Relaxed structures from a DFT study of these cases:
- an O vacancy with added N near the interface of amorphous HfO2 on amorphous In2O3
- an O vacancy near the interface of amorphous HfO2 on amorphous In2O3

They can include metastable forms and reference structures, such as a clean host or a free molecule. Learned potentials proposed many of the starting structures, and made any amorphous part.

A periodic cell (Hf40In52NO157, charge +3), relaxed in r2SCAN:
250
Lattice="11 0 0 0 11 0 0 0 26.2338" pbc="T T T"
O 9.524 7.176 0.243
Hf 7.716 8.177 0.202
O 5.851 9.501 0.233
Hf 5.587 5.508 0.297
O 10.978 4.588 0.397
In 1.806 5.694 0.539
O 3.891 6.47 0.498
In 9.826 0.263 0.638
O 1.056 0.847 0.57
O 7.722 0.918 0.737
O 2.707 3.697 0.98
O 2.789 9.684 1.129
In 5.721 0.37 1.383
In 0.746 2.922 1.41
In 4.333 8.31 1.381
O 3.77 1.292 1.579
O 6.486 7.215 1.604
O 8.669 9.38 1.638
O 9.893 2.009 1.918
In 10.73 8.339 1.872
In 7.909 2.877 2.028
O 5.581 4.62 2.068
O 1.494 7.219 2.053
In 2.12 0.163 2.465
O 6.093 2.027 2.657
In 4.2 3.079 2.678
O 0.959 4.715 2.897
O 0.202 10.172 3.048
O 8.183 4.695 3.155
O 5.602 10.169 3.199
O 1.332 1.946 3.3
In 7.483 9.224 3.297
In 6.327 6.024 3.439
O 4.292 7.45 3.367
In 10.125 5.363 3.586
In 2.366 6.418 3.737
O 9.99 7.471 3.696
In 10.267 1.462 3.959
O 8.232 1.989 4.092
O 3.499 4.508 4.133
O 7.097 7.628 4.465
O 2.668 10.553 4.503
In 6.325 0.944 4.596
O 4.33 1.992 4.647
In 1.596 3.58 4.633
In 4.232 9.032 4.811
O 10.416 3.45 4.893
O 7.894 10.426 4.937
In 0.773 9.565 5.006
O 2.235 8.031 5.215
In 8.134 3.714 5.308
O 6.327 5.053 5.384
O 1.294 5.582 5.514
In 8.888 7.561 5.574
O 10.72 0.458 5.712
O 9.189 5.539 5.665
In 4.772 3.683 5.82
In 3.214 0.849 6.134
O 5.091 10.657 6.121
O 6.685 2.422 6.248
O 1.857 2.56 6.446
O 10.346 8.855 6.463
O 4.583 7.897 6.618
In 8.994 10.553 6.66
In 10.774 4.808 6.823
In 2.607 6.707 6.91
O 4.111 5.172 7.185
In 5.956 6.318 7.16
O 7.55 7.888 7.165
O 4.223 2.294 7.497
In 0.343 1.582 7.56
O 1.895 10.878 7.617
O 9.821 3.108 7.679
In 5.7 9.367 7.811
In 6.055 1.423 7.982
O 1.484 4.987 8.109
O 7.422 10.775 8.084
O 10.136 0.071 8.412
In 2.925 3.596 8.482
O 9.84 5.964 8.458
O 1.619 7.666 8.476
In 0.44 9.352 8.525
O 7.204 5.148 8.596
In 8.226 7.197 9.031
O 4.748 10.913 9.045
O 5.87 7.671 9.059
O 1.526 2.12 9.382
In 9.041 3.989 9.417
In 2.737 0.331 9.594
In 0.619 6.152 9.574
O 9.661 8.739 9.647
O 6.493 2.257 9.83
O 4.057 4.348 10.017
In 8.674 10.832 9.981
In 6.087 4.33 10.177
O 1.435 9.912 10.394
O 9.406 1.851 10.639
O 10.697 4.55 10.587
O 6.743 10.027 10.882
In 5.554 0.775 11.036
O 7.948 7.229 11.14
In 5.8 7.888 11.072
In 0.403 2.653 11.154
O 7.93 4.248 11.273
O 3.563 1.058 11.409
O 0.637 7.015 11.474
O 5.778 5.781 11.732
In 9.748 8.177 11.745
O 1.954 4.066 11.926
In 3.712 5.2 11.905
O 3.693 7.38 11.855
In 1.972 8.619 11.891
O 9.129 10.237 11.997
In 8.311 2.536 12.386
O 6.753 1.138 12.753
In 0.222 5.334 12.817
In 7.652 5.793 12.82
O 0.905 1.423 12.895
In 2.976 2.307 13.02
O 10.233 3.54 13.023
O 5.983 8.496 13.043
O 4.681 3.477 13.076
In 7.233 10.129 13.109
O 0.172 8.95 13.298
O 9.489 6.74 13.361
O 3.078 9.192 13.546
In 10.381 10.888 13.507
Hf 4.417 7.745 14.032
O 9.145 1.544 14.117
O 3.829 5.725 14.057
O 7.369 3.873 14.173
O 1.587 3.852 14.417
O 6.356 6.349 14.551
O 8.771 9.505 14.639
O 3.6 1.083 14.669
Hf 0.16 2.581 14.664
O 0.726 6.362 14.717
Hf 5.341 4.303 14.762
In 2.282 10.495 14.885
Hf 10.473 7.956 15.078
O 6.053 10.23 15.162
O 0.458 0.49 15.281
Hf 2.378 5.442 15.528
N 5.138 9.141 15.492
Hf 8.132 2.533 15.624
O 1.199 8.875 15.732
O 9.771 3.747 15.75
O 6.056 2.583 16.032
O 3.653 3.793 15.975
O 3.333 7.244 16.029
Hf 4.943 0.831 16.236
O 9.012 6.554 16.152
O 4.109 9.783 16.313
Hf 7.01 6.854 16.426
Hf 8.22 10.152 16.529
O 9.14 0.956 16.596
O 0.924 2.47 16.674
O 5.679 5.316 16.718
O 9.893 9.044 16.919
Hf 2.354 8.465 17.323
O 7.117 8.608 17.285
Hf 9.385 4.908 17.358
O 1.844 5.063 17.416
O 6.48 0.195 17.484
Hf 0.128 0.839 17.486
O 8.073 3.378 17.539
O 3.549 1.096 17.59
Hf 2.61 3.118 17.679
O 1.352 10.29 17.998
Hf 6.266 4.055 18.09
O 0.79 7.41 18.063
O 7.599 5.778 18.222
O 4.491 3.299 18.567
O 10.651 4.542 18.783
O 8.577 10.21 18.773
O 10.045 1.624 19.041
O 1.488 1.664 18.999
Hf 10.257 8.676 18.96
Hf 6.535 9.832 19.015
O 3.224 9.054 19.136
Hf 2.902 0.134 19.416
Hf 1.306 5.835 19.379
O 5.885 7.985 19.433
O 2.18 3.895 19.637
O 3.239 6.307 19.556
O 9.039 7.371 19.765
O 4.96 10.807 19.863
Hf 0.232 2.976 20.149
O 6.13 4.572 20.078
Hf 7.155 6.531 20.241
Hf 8.94 0.605 20.423
O 10.565 10.051 20.368
Hf 4.121 3.672 20.538
O 0.485 7.552 20.545
Hf 4.067 7.735 20.524
O 7.221 1.858 20.568
O 3.659 1.72 20.813
O 7.207 10.295 20.978
O 0.336 4.976 21.159
O 8.483 5.195 21.205
O 1.993 10.744 21.235
O 9.589 2.526 21.34
Hf 5.647 0.822 21.535
O 5.502 6.722 21.519
Hf 7.502 3.542 21.811
Hf 9.922 6.586 21.838
Hf 0.898 9.144 21.811
O 1.104 2.512 21.975
O 3.226 4.753 21.963
O 7.847 7.62 21.973
O 2.793 8.082 22.044
O 5.406 2.89 22.125
O 9.279 0.19 22.377
O 10.031 8.574 22.641
O 4.276 10.955 22.716
Hf 2.498 1.107 22.821
Hf 8.044 9.608 22.869
Hf 1.342 4.481 23.007
O 6.493 4.833 23.147
O 0.676 6.521 23.148
Hf 10.241 1.822 23.291
Hf 6.522 6.843 23.39
O 6.787 0.358 23.481
O 8.217 2.826 23.507
Hf 4.472 4.434 23.599
O 6.163 8.872 23.589
O 0.813 0.612 23.77
O 3.016 2.86 23.799
O 9.237 6.304 23.856
O 1.19 9.064 23.855
O 10.769 3.702 23.979
O 4.602 6.46 23.983
Hf 2.654 7.338 24.029
O 2.517 5.26 24.487
Hf 5.04 10.334 24.524
Hf 10.481 7.909 24.686
O 8.571 9.033 24.771
O 3.14 0.461 24.853
O 3.549 8.939 24.932
O 9.369 1.164 25.025
Hf 7.439 1.814 25.098
In 9.404 4.781 25.314
O 6.932 6.569 25.403
O 5.006 3.897 25.48
O 5.495 1.153 25.567
O 1.275 7.364 25.591
Hf 1.799 10.127 25.588
In 3.557 2.275 25.864
O 7.839 3.637 26.185
O 10.877 9.517 26.224

A periodic cell (Hf40In52NO157, charge +4, net moment 1 μB), relaxed in r2SCAN:
250
Lattice="11 0 0 0 11 0 0 0 26.2338" pbc="T T T"
Hf 7.699 8.14 0.176
O 5.831 9.487 0.247
Hf 5.579 5.461 0.294
O 9.505 7.172 0.287
O 10.929 4.559 0.446
In 1.819 5.599 0.445
In 9.77 0.214 0.625
O 1.042 0.796 0.559
O 3.871 6.406 0.558
O 7.696 0.904 0.737
O 2.675 3.635 0.973
O 2.678 9.564 1.183
In 0.717 2.818 1.262
In 4.337 8.292 1.319
In 5.722 0.351 1.386
O 3.768 1.25 1.586
O 6.472 7.199 1.607
O 8.626 9.389 1.636
O 9.867 1.979 1.89
In 10.646 8.377 1.86
In 7.894 2.882 2.02
O 1.436 7.157 2.049
O 5.598 4.584 2.077
In 2.103 0.162 2.445
O 6.101 2.004 2.669
In 4.203 3.053 2.674
O 1.045 5.021 2.861
O 0.187 10.197 3.049
O 8.192 4.711 3.138
O 1.341 2.045 3.219
O 5.586 10.188 3.234
In 7.452 9.232 3.299
In 6.369 6.013 3.418
O 4.298 7.5 3.351
In 10.109 5.41 3.542
O 10.005 7.51 3.698
In 2.47 6.465 3.782
In 10.287 1.514 3.921
O 8.253 2.038 4.126
O 3.528 4.519 4.128
O 7.111 7.624 4.464
O 2.655 10.615 4.495
In 6.342 0.977 4.61
In 1.621 3.64 4.6
O 4.354 2.022 4.662
O 10.476 3.549 4.753
In 4.243 9.094 4.792
O 7.878 10.441 4.941
In 0.78 9.614 5.005
O 2.264 8.088 5.207
In 8.174 3.745 5.345
O 6.358 5.065 5.382
O 1.37 5.619 5.533
In 8.898 7.612 5.577
O 10.718 0.537 5.692
O 9.216 5.584 5.664
In 4.79 3.713 5.834
In 3.215 0.893 6.135
O 5.085 10.694 6.133
O 6.707 2.457 6.285
O 1.873 2.603 6.403
O 10.34 8.932 6.444
O 4.618 7.927 6.619
In 8.995 10.634 6.644
In 10.82 4.935 6.827
In 2.675 6.757 6.918
In 6.018 6.355 7.126
O 4.175 5.21 7.222
O 7.558 7.927 7.163
In 0.352 1.665 7.525
O 4.232 2.324 7.515
O 9.818 3.213 7.592
O 1.88 10.93 7.602
In 5.723 9.414 7.786
In 6.063 1.473 8.012
O 1.533 5.02 8.105
O 7.424 10.834 8.088
O 10.141 0.165 8.396
O 1.587 7.716 8.384
In 2.97 3.644 8.53
O 9.848 6.07 8.498
In 0.433 9.404 8.488
O 7.214 5.236 8.641
In 8.192 7.325 9.097
O 5.989 7.814 9.126
O 4.71 10.927 9.063
O 1.526 2.167 9.365
In 9.088 4.116 9.372
In 2.675 0.359 9.597
In 0.708 6.201 9.565
O 9.668 8.797 9.595
O 6.494 2.245 9.925
In 8.709 10.99 9.976
O 4.077 4.247 10.124
In 6.097 4.334 10.19
O 1.424 9.912 10.392
O 10.754 4.577 10.535
O 9.393 1.967 10.659
In 5.418 0.76 10.973
O 6.845 10.344 10.967
In 5.444 7.788 11.075
In 0.455 2.715 11.159
O 3.446 7.235 11.189
O 7.99 4.398 11.253
O 7.899 7.623 11.316
O 0.702 7.047 11.438
O 3.505 1.097 11.456
O 5.801 5.802 11.692
In 9.984 8.242 11.658
In 2.086 8.625 11.89
O 9.268 10.252 11.907
O 1.96 4.163 11.959
In 3.734 5.276 12.002
In 8.491 2.756 12.447
In 7.71 5.982 12.701
In 0.318 5.396 12.811
In 7.485 9.427 12.791
O 0.904 1.473 12.871
O 10.304 3.641 13.039
O 5.74 8.406 13.037
In 2.917 2.39 13.113
O 4.593 3.59 13.122
O 9.613 6.804 13.279
O 0.315 9.021 13.274
O 6.554 0.395 13.505
O 3.21 9.112 13.544
In 10.39 10.898 13.503
O 9.2 1.531 14.026
O 7.175 3.258 14.062
O 4.051 6.037 14.174
O 1.626 3.816 14.471
O 8.807 9.321 14.52
O 3.578 1.065 14.642
O 6.876 5.845 14.577
O 0.867 6.377 14.63
N 6.668 0.462 14.733
Hf 0.131 2.59 14.698
Hf 5.447 4.254 14.807
Hf 4.508 8.085 14.752
In 2.227 10.436 14.804
Hf 10.55 7.91 15.059
O 0.466 0.491 15.259
Hf 2.485 5.471 15.541
O 6.311 8.414 15.634
Hf 8.018 2.291 15.695
O 9.634 3.616 15.696
O 1.242 8.786 15.706
O 3.663 3.847 15.978
O 3.87 9.765 16.097
O 9.264 6.51 16.22
Hf 4.773 0.678 16.262
O 5.956 2.588 16.268
O 3.384 7.196 16.329
Hf 7.189 6.788 16.412
Hf 8.114 9.932 16.409
O 9.048 0.754 16.53
O 0.813 2.44 16.714
O 5.722 5.37 16.698
O 10.014 9.263 16.83
Hf 9.402 4.76 17.344
O 6.322 10.744 17.264
O 1.747 5.071 17.371
Hf 2.285 8.518 17.414
Hf 0.053 0.737 17.463
O 3.545 1.185 17.646
O 8.048 3.253 17.559
Hf 2.532 3.141 17.684
O 7.777 8.349 17.706
O 1.476 10.379 17.911
Hf 6.228 4.007 18.029
O 0.678 7.478 18.131
O 7.667 5.645 18.236
O 4.399 3.4 18.566
O 10.622 4.474 18.818
Hf 9.944 8.607 18.815
O 8.492 10.346 18.78
O 1.45 1.647 19.012
O 10.017 1.583 19.03
Hf 6.55 9.73 19.042
O 3.19 9.055 19.218
Hf 2.876 0.147 19.429
Hf 1.221 5.831 19.393
O 5.846 7.907 19.404
O 2.122 3.888 19.644
O 3.163 6.272 19.562
O 4.98 10.832 19.784
O 9.065 7.201 19.887
O 6.122 4.494 20.073
Hf 0.209 2.924 20.154
Hf 7.144 6.43 20.212
O 10.512 9.896 20.23
Hf 8.911 0.586 20.418
Hf 4.085 3.667 20.532
Hf 4.032 7.666 20.528
O 7.199 1.802 20.582
O 0.508 7.406 20.65
O 3.635 1.698 20.811
O 7.158 10.234 21.007
O 0.283 4.897 21.205
O 1.918 10.728 21.233
O 8.424 5.134 21.272
O 9.565 2.473 21.354
Hf 5.606 0.785 21.498
O 5.48 6.64 21.509
Hf 0.838 9.078 21.74
Hf 7.459 3.485 21.826
Hf 9.899 6.515 21.839
O 1.073 2.448 22.005
O 3.188 4.72 21.991
O 7.801 7.583 21.983
O 5.374 2.849 22.129
O 2.785 8.05 22.057
O 9.312 0.103 22.357
O 10.012 8.507 22.636
O 4.256 10.899 22.7
Hf 2.465 1.047 22.828
Hf 8.031 9.546 22.86
Hf 1.313 4.421 23.021
O 6.462 4.766 23.201
O 0.646 6.443 23.225
Hf 10.229 1.756 23.286
Hf 6.49 6.787 23.369
O 6.78 0.314 23.5
O 8.221 2.795 23.526
Hf 4.449 4.379 23.606
O 6.154 8.816 23.63
O 0.806 0.565 23.83
O 2.998 2.802 23.811
O 1.161 9.008 23.831
O 9.206 6.259 23.895
O 10.775 3.616 24.037
O 4.566 6.411 23.987
Hf 2.631 7.297 24.01
O 2.49 5.207 24.525
Hf 5.028 10.298 24.507
Hf 10.466 7.846 24.679
O 8.577 8.997 24.773
O 3.134 0.391 24.866
O 9.342 1.108 25.021
O 3.531 8.882 24.962
Hf 7.416 1.76 25.078
In 9.373 4.695 25.288
O 6.897 6.545 25.406
O 4.969 3.857 25.504
O 5.473 1.116 25.566
O 1.275 7.354 25.628
Hf 1.768 10.056 25.553
In 3.554 2.215 25.854
O 7.799 3.61 26.191
O 10.852 9.49 26.229

A periodic cell (Hf40In52NO157, charge +2, net moment 1 μB), relaxed in r2SCAN:
250
Lattice="11 0 0 0 11 0 0 0 26.2338" pbc="T T T"
O 7.746 3.715 0.005
Hf 7.7 8.137 0.203
Hf 5.738 5.391 0.328
O 9.526 7.169 0.252
O 5.802 9.431 0.302
O 10.966 4.59 0.42
In 1.849 5.654 0.453
O 3.997 6.339 0.479
O 1.018 0.856 0.578
In 9.789 0.247 0.654
O 7.688 0.929 0.757
O 2.693 3.666 0.99
O 2.729 9.696 1.096
In 4.177 8.234 1.258
In 5.698 0.316 1.423
In 0.725 2.915 1.413
O 3.758 1.271 1.612
O 6.648 7.039 1.6
O 8.653 9.386 1.632
In 10.763 8.296 1.83
O 9.862 2.004 1.947
O 1.577 7.197 1.986
In 7.871 2.857 2.064
O 5.627 4.527 2.122
In 2.091 0.154 2.453
O 6.092 1.957 2.713
In 4.209 3.038 2.71
O 0.97 4.71 2.915
O 0.208 10.128 3.035
O 8.199 4.649 3.204
O 1.32 1.938 3.307
O 4.322 7.443 3.291
In 7.496 9.206 3.298
O 5.625 10.171 3.282
In 6.358 5.985 3.452
In 10.128 5.342 3.586
In 2.398 6.384 3.691
O 10.028 7.452 3.681
In 10.265 1.472 3.976
O 8.228 1.969 4.168
O 3.523 4.487 4.154
O 7.108 7.609 4.466
O 2.677 10.547 4.499
In 1.613 3.571 4.639
In 6.341 0.913 4.657
O 4.354 1.977 4.702
In 4.259 9.015 4.763
O 10.433 3.45 4.918
In 0.791 9.538 4.982
O 7.908 10.378 4.971
O 2.276 8.011 5.157
In 8.158 3.69 5.378
O 6.349 5.02 5.415
O 1.321 5.583 5.504
In 8.904 7.57 5.566
O 10.737 0.456 5.711
O 9.199 5.546 5.679
In 4.795 3.653 5.872
In 3.225 0.824 6.149
O 5.089 10.628 6.153
O 6.702 2.395 6.354
O 1.892 2.547 6.443
O 10.363 8.862 6.447
O 4.609 7.866 6.601
In 9.01 10.56 6.675
In 10.799 4.841 6.814
In 2.653 6.696 6.864
O 4.146 5.154 7.223
In 5.991 6.301 7.17
O 7.563 7.873 7.159
In 0.355 1.604 7.538
O 4.232 2.256 7.568
O 1.905 10.88 7.622
O 9.816 3.136 7.653
In 5.703 9.348 7.803
In 6.055 1.41 8.105
O 1.517 4.963 8.079
O 7.428 10.765 8.127
O 10.15 0.104 8.407
O 1.597 7.666 8.362
In 2.956 3.597 8.541
O 9.84 6.015 8.482
In 0.46 9.365 8.494
O 7.194 5.125 8.634
In 8.193 7.251 9.074
O 5.961 7.709 9.098
O 4.739 10.853 9.114
O 1.525 2.114 9.376
In 9.071 4.081 9.371
In 0.697 6.156 9.529
In 2.717 0.33 9.61
O 9.658 8.776 9.591
O 6.469 2.132 10.047
In 8.686 10.854 9.985
O 4.081 4.26 10.1
In 6.094 4.256 10.228
O 1.439 9.885 10.384
O 10.762 4.519 10.509
O 9.387 1.814 10.677
O 6.762 10.069 10.987
In 5.447 0.623 11.14
In 0.413 2.634 11.145
In 5.6 7.814 11.112
O 7.993 4.279 11.237
O 3.552 7.278 11.229
O 7.941 7.404 11.22
O 0.687 7.012 11.396
O 3.516 1.077 11.461
In 9.909 8.179 11.644
O 5.822 5.764 11.711
O 1.988 4.128 11.898
In 2.086 8.578 11.867
In 3.749 5.293 11.975
O 9.178 10.181 11.973
In 8.421 2.598 12.42
In 0.331 5.302 12.726
In 7.735 5.847 12.711
O 0.91 1.429 12.851
O 10.275 3.57 12.972
In 7.413 9.622 13.026
In 2.913 2.401 13.08
O 4.59 3.605 13.13
O 5.804 8.389 13.115
O 0.284 8.979 13.202
O 6.673 0.656 13.292
O 9.62 6.734 13.26
O 3.181 9.102 13.543
In 10.419 10.882 13.468
O 9.232 1.516 14.036
O 7.231 3.44 14.009
O 4.066 6.038 14.176
O 1.599 3.821 14.42
O 0.928 6.373 14.48
O 3.514 1.076 14.614
O 6.905 5.939 14.598
N 6.588 0.712 14.664
Hf 0.107 2.575 14.696
O 8.849 9.318 14.667
Hf 5.45 4.33 14.79
Hf 4.494 8.079 14.755
In 2.195 10.432 14.794
Hf 10.569 7.79 14.925
O 0.448 0.483 15.241
Hf 2.471 5.458 15.515
Hf 7.966 2.337 15.617
O 9.656 3.675 15.648
O 6.212 8.425 15.74
O 1.13 8.781 15.695
O 3.647 3.875 15.956
Hf 4.8 0.673 16.146
O 3.833 9.782 16.074
O 5.935 2.692 16.22
O 9.336 6.567 16.198
O 3.317 7.213 16.294
Hf 7.214 6.871 16.413
Hf 8.229 10.09 16.52
O 9.061 0.925 16.567
O 0.825 2.435 16.685
O 5.708 5.46 16.688
O 10.146 9.714 17.136
O 6.337 10.777 17.229
Hf 9.41 4.78 17.299
O 1.701 5.088 17.334
Hf 2.265 8.556 17.381
Hf 0.041 0.712 17.481
O 8.027 3.317 17.503
O 3.613 1.247 17.614
Hf 2.531 3.131 17.656
O 7.957 8.417 17.681
O 1.597 10.449 17.849
Hf 6.217 4.076 17.99
O 0.66 7.517 18.112
O 7.68 5.705 18.211
O 4.388 3.485 18.547
O 10.598 4.492 18.802
Hf 9.995 8.644 18.881
O 8.385 10.465 18.854
O 1.458 1.668 19.007
Hf 6.512 9.793 19.041
O 10.027 1.601 19.064
O 3.226 9.088 19.165
O 5.87 7.934 19.331
Hf 2.906 0.197 19.376
Hf 1.201 5.851 19.357
O 3.138 6.309 19.525
O 2.108 3.918 19.614
O 4.982 10.897 19.783
O 9.036 7.247 19.918
Hf 0.206 2.954 20.143
O 6.131 4.529 20.056
Hf 7.144 6.463 20.196
O 10.503 9.976 20.257
Hf 8.883 0.655 20.452
Hf 4.086 3.71 20.514
Hf 4.023 7.702 20.476
O 7.183 1.857 20.614
O 0.468 7.486 20.587
O 3.64 1.749 20.802
O 7.099 10.274 21.057
O 0.281 4.95 21.174
O 1.937 10.768 21.206
O 8.42 5.177 21.277
O 9.554 2.535 21.374
O 5.473 6.698 21.45
Hf 5.594 0.834 21.518
Hf 0.846 9.13 21.729
Hf 7.443 3.542 21.848
Hf 9.889 6.563 21.833
O 1.066 2.494 21.992
O 3.174 4.752 21.963
O 7.783 7.625 22.004
O 2.774 8.106 21.996
O 5.359 2.902 22.139
O 9.281 0.16 22.39
O 10.003 8.557 22.623
O 4.252 10.945 22.715
Hf 2.454 1.096 22.812
Hf 8.018 9.585 22.878
Hf 1.306 4.466 23
O 0.685 6.51 23.15
O 6.433 4.836 23.181
Hf 10.207 1.817 23.308
Hf 6.424 6.857 23.347
O 6.768 0.374 23.55
O 8.186 2.846 23.556
Hf 4.421 4.426 23.606
O 6.131 8.881 23.632
O 0.791 0.624 23.823
O 2.979 2.848 23.802
O 1.159 9.074 23.803
O 9.266 6.29 23.888
O 4.503 6.48 23.87
O 10.752 3.685 24.009
Hf 2.601 7.342 23.963
O 2.482 5.247 24.505
Hf 5.005 10.334 24.531
Hf 10.461 7.898 24.665
O 3.121 0.457 24.847
O 8.567 9.023 24.78
O 3.509 8.922 24.939
O 9.33 1.18 25.057
Hf 7.39 1.796 25.106
In 9.387 4.767 25.33
O 6.884 6.587 25.35
O 4.999 3.856 25.472
Hf 1.744 10.135 25.535
O 5.458 1.112 25.625
O 1.268 7.38 25.58
In 3.538 2.256 25.874
O 10.854 9.518 26.22

A periodic cell (Hf40In52NO157, charge +3), relaxed in r2SCAN:
250
Lattice="11 0 0 0 11 0 0 0 26.2338" pbc="T T T"
Hf 7.702 8.16 0.196
Hf 5.675 5.432 0.311
O 9.518 7.19 0.262
O 5.81 9.47 0.277
O 10.952 4.601 0.415
In 1.821 5.675 0.476
O 3.949 6.382 0.488
In 9.793 0.258 0.642
O 1.032 0.863 0.569
O 7.69 0.931 0.748
O 2.689 3.683 0.988
O 2.74 9.695 1.107
In 4.231 8.268 1.274
In 5.697 0.345 1.4
In 0.724 2.925 1.398
O 3.756 1.286 1.596
O 6.571 7.127 1.599
O 8.653 9.4 1.634
In 10.742 8.329 1.837
O 9.87 2.014 1.921
In 7.881 2.872 2.03
O 1.527 7.212 2.007
O 5.609 4.571 2.101
In 2.094 0.17 2.443
O 6.084 2 2.678
In 4.196 3.069 2.682
O 0.96 4.723 2.903
O 0.195 10.168 3.042
O 8.195 4.68 3.176
O 1.319 1.953 3.302
O 4.309 7.461 3.305
In 7.487 9.227 3.293
O 5.616 10.194 3.264
In 6.335 6.027 3.427
In 10.126 5.378 3.564
In 2.386 6.412 3.691
O 10.009 7.484 3.687
In 10.268 1.472 3.952
O 8.232 1.976 4.113
O 3.507 4.513 4.142
O 7.091 7.633 4.47
O 2.677 10.563 4.491
In 6.337 0.945 4.604
In 1.595 3.592 4.625
O 4.341 2 4.665
In 4.253 9.042 4.758
O 10.414 3.468 4.909
In 0.789 9.56 4.979
O 7.892 10.4 4.971
O 2.272 8.035 5.166
In 8.153 3.721 5.297
O 6.336 5.048 5.373
O 1.304 5.603 5.496
In 8.895 7.597 5.559
O 10.727 0.479 5.71
O 9.181 5.572 5.676
In 4.776 3.688 5.827
In 3.215 0.855 6.12
O 5.098 10.681 6.148
O 6.703 2.444 6.271
O 1.885 2.571 6.431
O 10.356 8.886 6.447
O 4.617 7.902 6.603
In 9.006 10.586 6.669
In 10.779 4.858 6.804
In 2.65 6.708 6.853
In 6.01 6.333 7.094
O 4.16 5.185 7.214
O 7.547 7.911 7.155
In 0.348 1.626 7.521
O 4.236 2.285 7.519
O 1.894 10.888 7.596
O 9.826 3.158 7.676
In 5.722 9.385 7.767
In 6.071 1.432 7.982
O 1.513 4.968 8.062
O 7.432 10.796 8.125
O 10.152 0.129 8.413
O 1.605 7.678 8.354
In 2.958 3.604 8.509
O 9.835 6.031 8.509
In 0.446 9.366 8.46
O 7.201 5.241 8.625
In 8.181 7.298 9.078
O 5.993 7.832 9.147
O 4.728 10.892 9.086
O 1.53 2.12 9.358
In 9.09 4.098 9.391
In 0.714 6.163 9.514
In 2.684 0.318 9.58
O 9.657 8.781 9.564
O 6.499 2.243 9.883
In 8.712 10.957 9.996
O 4.074 4.22 10.1
In 6.094 4.315 10.15
O 1.432 9.868 10.37
O 10.783 4.537 10.539
O 9.4 1.907 10.676
In 5.396 0.803 10.958
In 0.451 2.636 11.139
In 5.464 7.749 11.092
O 6.883 10.484 11.139
O 7.992 4.355 11.244
O 3.468 7.189 11.216
O 7.906 7.597 11.293
O 0.71 7.013 11.381
O 3.481 1.08 11.45
In 9.995 8.207 11.598
O 5.807 5.75 11.68
O 1.978 4.085 11.927
In 2.097 8.584 11.865
O 9.281 10.179 11.935
In 3.743 5.218 11.989
In 8.486 2.697 12.44
In 0.329 5.311 12.696
In 7.707 5.96 12.673
O 0.89 1.425 12.862
In 7.518 9.424 12.887
O 10.29 3.589 13.024
In 2.889 2.363 13.116
O 4.572 3.558 13.132
O 5.82 8.283 13.058
O 9.634 6.766 13.219
O 0.349 8.985 13.219
O 3.225 9.092 13.523
In 10.41 10.861 13.51
O 9.187 1.475 14.027
O 7.083 3.073 14
O 6.29 10.91 13.957
O 4.096 5.995 14.176
O 1.61 3.774 14.453
O 0.956 6.342 14.452
O 7.012 5.706 14.593
O 3.495 1.041 14.65
Hf 0.111 2.554 14.716
Hf 4.491 8.025 14.734
O 8.905 9.283 14.659
Hf 5.445 4.23 14.82
In 2.18 10.371 14.78
N 6.529 0.658 14.909
Hf 10.597 7.756 14.917
O 0.469 0.47 15.259
Hf 2.485 5.427 15.518
O 9.613 3.643 15.647
Hf 8.003 2.304 15.706
O 6.23 8.32 15.656
O 1.143 8.744 15.716
O 3.657 3.837 15.961
O 3.817 9.744 16.109
Hf 4.698 0.629 16.224
O 9.372 6.534 16.181
O 5.971 2.719 16.309
O 3.322 7.189 16.28
Hf 7.246 6.811 16.386
Hf 8.299 10.034 16.533
O 9.102 0.89 16.583
O 0.802 2.439 16.711
O 5.72 5.449 16.675
O 6.352 10.725 17.145
O 10.185 9.688 17.175
Hf 9.425 4.761 17.321
O 1.71 5.077 17.335
Hf 2.295 8.532 17.405
Hf 0.071 0.696 17.514
O 8.064 3.293 17.574
O 3.6 1.273 17.685
Hf 2.517 3.135 17.694
O 7.949 8.373 17.651
O 1.625 10.428 17.868
Hf 6.228 4.073 18.001
O 0.684 7.494 18.124
O 7.699 5.694 18.201
O 4.379 3.532 18.554
O 10.613 4.486 18.815
O 8.377 10.444 18.836
Hf 10.042 8.61 18.918
O 1.455 1.655 19.023
Hf 6.509 9.776 19.028
O 10.031 1.585 19.071
O 3.248 9.076 19.19
Hf 2.905 0.179 19.42
Hf 1.21 5.844 19.381
O 5.878 7.926 19.35
O 3.144 6.309 19.525
O 2.107 3.91 19.634
O 5 10.912 19.749
O 9.039 7.233 19.921
O 6.147 4.521 20.072
Hf 0.201 2.945 20.161
Hf 7.15 6.454 20.209
O 10.511 9.972 20.265
Hf 8.877 0.642 20.443
Hf 4.096 3.704 20.527
Hf 4.031 7.685 20.503
O 7.184 1.847 20.607
O 0.461 7.491 20.587
O 3.642 1.741 20.808
O 7.098 10.255 21.037
O 0.285 4.95 21.185
O 1.934 10.759 21.223
O 8.427 5.17 21.287
O 9.548 2.527 21.37
Hf 5.602 0.824 21.518
O 5.482 6.682 21.469
Hf 7.447 3.533 21.843
Hf 9.889 6.556 21.848
Hf 0.848 9.123 21.753
O 1.067 2.488 21.997
O 3.182 4.756 21.965
O 7.788 7.617 22.002
O 2.77 8.087 22.011
O 5.364 2.891 22.142
O 9.276 0.154 22.379
O 10.003 8.555 22.63
O 4.247 10.929 22.698
Hf 2.458 1.093 22.822
Hf 8.014 9.582 22.871
Hf 1.31 4.464 23.012
O 6.441 4.822 23.191
O 0.674 6.508 23.164
Hf 10.208 1.807 23.303
Hf 6.449 6.843 23.363
O 6.761 0.368 23.519
O 8.195 2.84 23.548
Hf 4.427 4.425 23.608
O 6.135 8.869 23.631
O 0.792 0.614 23.82
O 2.975 2.852 23.803
O 1.162 9.068 23.814
O 9.247 6.295 23.894
O 4.525 6.47 23.905
O 10.754 3.676 24.007
Hf 2.609 7.338 23.986
O 2.483 5.25 24.51
Hf 5.009 10.334 24.52
Hf 10.46 7.9 24.674
O 3.125 0.455 24.841
O 8.566 9.033 24.777
O 3.516 8.925 24.94
O 9.33 1.164 25.041
Hf 7.394 1.797 25.096
In 9.38 4.752 25.312
O 6.894 6.586 25.372
O 4.981 3.871 25.483
Hf 1.755 10.131 25.544
O 5.459 1.13 25.596
O 1.265 7.388 25.589
In 3.527 2.26 25.868
O 7.76 3.688 26.214
O 10.857 9.529 26.221
